Relaxed surfaces of La2Se3 (Pnma)

Miller indices refer to the conventional cell with roughly a = 7.9 Å, b = 4.3 Å, c = 16.5 Å. A slab's termination, or an adsorbate's site, needn't be the most stable one. Unless it was free, the lattice is the bulk crystal's, which may come from another functional.

A (100) slab (16 La and 24 Se atoms), relaxed in r2SCAN+rVV10:
40
Lattice="4.2943 0 0 0 16.4742 0 0 0 31.3508" pbc="T T F"
Se 1.074 10.49 8.056
Se 3.221 15.339 8.562
Se 1.074 3.398 8.852
La 1.074 13.232 9.107
La 3.221 9.205 9.617
La 1.074 0.693 9.89
Se 1.074 7.069 10.288
La 3.221 4.636 10.416
Se 3.221 11.985 10.755
Se 3.221 1.729 11.682
Se 1.074 14.697 11.865
Se 3.221 9.288 12.698
Se 1.074 4.617 12.792
La 1.074 11.583 12.948
La 3.221 15.746 13.64
La 1.074 7.461 13.729
La 3.221 3.393 14.481
Se 3.221 12.824 14.586
Se 1.074 1.124 14.654
Se 3.221 6.466 15.575
Se 1.074 10.009 15.775
Se 3.221 15.35 16.697
Se 1.074 3.65 16.765
La 1.074 13.081 16.87
La 3.221 9.013 17.622
La 1.074 0.728 17.711
La 3.221 4.891 18.403
Se 3.221 11.857 18.559
Se 1.074 7.187 18.653
Se 3.221 1.777 19.486
Se 1.074 14.745 19.669
Se 1.074 4.489 20.596
La 1.074 11.838 20.935
Se 3.221 9.405 21.063
La 3.221 15.781 21.461
La 1.074 7.27 21.734
La 3.221 3.242 22.244
Se 3.221 13.076 22.499
Se 1.074 1.135 22.789
Se 3.221 5.984 23.295

A (100) slab with CO added as an adsorbate (1 C, 32 La, 1 O and 48 Se atoms), relaxed in r2SCAN+rVV10 with the first 40 atoms held:
82
Lattice="8.5886 0 0 0 16.4742 0 0 0 31.3508" pbc="T T F"
Se 1.074 10.49 6.806
Se 5.368 10.49 6.806
Se 3.221 15.339 7.312
Se 7.515 15.339 7.312
Se 1.074 3.398 7.602
Se 5.368 3.398 7.602
La 1.074 13.232 7.857
La 5.368 13.232 7.857
La 3.221 9.205 8.367
La 7.515 9.205 8.367
La 1.074 0.693 8.64
La 5.368 0.693 8.64
Se 1.074 7.069 9.038
Se 5.368 7.069 9.038
La 3.221 4.636 9.166
La 7.515 4.636 9.166
Se 3.221 11.985 9.505
Se 7.515 11.985 9.505
Se 3.221 1.729 10.432
Se 7.515 1.729 10.432
Se 1.074 14.697 10.615
Se 5.368 14.697 10.615
Se 3.221 9.288 11.448
Se 7.515 9.288 11.448
Se 1.074 4.617 11.542
Se 5.368 4.617 11.542
La 1.074 11.583 11.698
La 5.368 11.583 11.698
La 3.221 15.746 12.39
La 7.515 15.746 12.39
La 1.074 7.461 12.479
La 5.368 7.461 12.479
La 3.221 3.393 13.231
La 7.515 3.393 13.231
Se 3.221 12.824 13.336
Se 7.515 12.824 13.336
Se 1.074 1.124 13.404
Se 5.368 1.124 13.404
Se 3.221 6.466 14.325
Se 7.515 6.466 14.325
Se 1.074 10.011 14.525
Se 5.368 10.01 14.522
Se 3.221 15.352 15.448
Se 7.515 15.352 15.448
Se 5.368 3.65 15.516
Se 1.074 3.652 15.516
La 1.074 13.081 15.624
La 5.368 13.081 15.62
La 3.222 9.015 16.37
La 7.514 9.015 16.369
La 1.074 0.73 16.464
La 5.368 0.728 16.463
La 3.221 4.895 17.152
La 7.515 4.895 17.152
Se 3.224 11.857 17.31
Se 7.512 11.857 17.31
Se 1.074 7.192 17.406
Se 5.368 7.186 17.403
Se 3.222 1.78 18.241
Se 7.514 1.78 18.241
Se 5.368 14.746 18.421
Se 1.074 14.757 18.42
Se 1.074 4.494 19.347
Se 5.368 4.489 19.348
La 1.074 11.823 19.704
La 5.368 11.834 19.685
Se 3.236 9.4 19.805
Se 7.5 9.4 19.805
La 3.22 15.784 20.21
La 7.516 15.784 20.21
La 1.074 7.272 20.485
La 5.368 7.264 20.488
La 3.22 3.245 20.996
La 7.516 3.245 20.996
Se 3.241 13.084 21.272
Se 7.495 13.084 21.272
Se 1.074 1.138 21.541
Se 5.368 1.138 21.539
Se 3.217 5.988 22.052
Se 7.519 5.988 22.052
C 1.074 10.819 22.252
O 1.074 10.447 23.318

A (100) slab with CO added as an adsorbate (1 C, 32 La, 1 O and 48 Se atoms), relaxed in r2SCAN+rVV10 with the first 40 atoms held:
82
Lattice="8.5886 0 0 0 16.4742 0 0 0 31.3508" pbc="T T F"
Se 1.074 10.49 6.806
Se 5.368 10.49 6.806
Se 3.221 15.339 7.312
Se 7.515 15.339 7.312
Se 1.074 3.398 7.602
Se 5.368 3.398 7.602
La 1.074 13.232 7.857
La 5.368 13.232 7.857
La 3.221 9.205 8.367
La 7.515 9.205 8.367
La 1.074 0.693 8.64
La 5.368 0.693 8.64
Se 1.074 7.069 9.038
Se 5.368 7.069 9.038
La 3.221 4.636 9.166
La 7.515 4.636 9.166
Se 3.221 11.985 9.505
Se 7.515 11.985 9.505
Se 3.221 1.729 10.432
Se 7.515 1.729 10.432
Se 1.074 14.697 10.615
Se 5.368 14.697 10.615
Se 3.221 9.288 11.448
Se 7.515 9.288 11.448
Se 1.074 4.617 11.542
Se 5.368 4.617 11.542
La 1.074 11.583 11.698
La 5.368 11.583 11.698
La 3.221 15.746 12.39
La 7.515 15.746 12.39
La 1.074 7.461 12.479
La 5.368 7.461 12.479
La 3.221 3.393 13.231
La 7.515 3.393 13.231
Se 3.221 12.824 13.336
Se 7.515 12.824 13.336
Se 1.074 1.124 13.404
Se 5.368 1.124 13.404
Se 3.221 6.466 14.325
Se 7.515 6.466 14.325
Se 1.074 10.013 14.522
Se 5.368 10.012 14.523
Se 3.22 15.351 15.449
Se 7.515 15.351 15.449
Se 1.074 3.65 15.516
Se 5.368 3.651 15.518
La 1.074 13.081 15.622
La 5.368 13.081 15.623
La 3.221 9.014 16.368
La 7.515 9.014 16.367
La 1.073 0.729 16.465
La 5.368 0.729 16.463
La 3.219 4.896 17.154
La 7.517 4.896 17.154
Se 3.22 11.857 17.312
Se 7.516 11.857 17.312
Se 1.073 7.191 17.389
Se 5.368 7.192 17.406
Se 3.223 1.777 18.241
Se 7.513 1.777 18.241
Se 1.074 14.747 18.423
Se 5.368 14.747 18.423
Se 1.074 4.486 19.345
Se 5.368 4.497 19.352
La 1.074 11.841 19.692
La 5.368 11.841 19.693
Se 3.23 9.417 19.825
Se 7.506 9.418 19.826
La 3.221 15.785 20.214
La 7.515 15.785 20.214
La 1.074 7.291 20.491
La 5.368 7.278 20.49
La 3.219 3.25 20.997
La 7.517 3.249 20.997
Se 3.219 13.08 21.26
Se 7.517 13.081 21.26
Se 1.074 1.14 21.542
Se 5.368 1.142 21.54
Se 3.228 5.991 22.066
Se 7.507 5.991 22.066
C 1.058 8.537 23.021
O 1.047 8.932 24.075
